Relaxed crystal structures

Lu2CH2 (P-3m1), relaxed in r2SCAN:
{"group": "P-3m1", "cell": {"a": 3.535, "c": 5.762}, "sites": [["Lu", "2d", "1/3", "2/3", 0.2253], ["C", "1a", 0, 0, 0], ["H", "2d", "1/3", "2/3", 0.6098]]}

Th2CH2 (P-3m1), relaxed in r2SCAN:
{"group": "P-3m1", "cell": {"a": 3.814, "c": 6.313}, "sites": [["Th", "2d", "1/3", "2/3", 0.2314], ["C", "1a", 0, 0, 0], ["H", "2d", "1/3", "2/3", 0.6174]]}

Sc2CH2 (P-3m1), relaxed in r2SCAN:
{"group": "P-3m1", "cell": {"a": 3.364, "c": 5.497}, "sites": [["Sc", "2d", "1/3", "2/3", 0.2249], ["C", "1a", 0, 0, 0], ["H", "2d", "1/3", "2/3", 0.611]]}

Nb2CH2 (P-3m1), relaxed in PBEsol:
{"group": "P-3m1", "cell": {"a": 3.188, "c": 5.168}, "sites": [["Nb", "2d", "1/3", "2/3", 0.2283], ["C", "1a", 0, 0, 0], ["H", "2d", "1/3", "2/3", 0.6079]]}
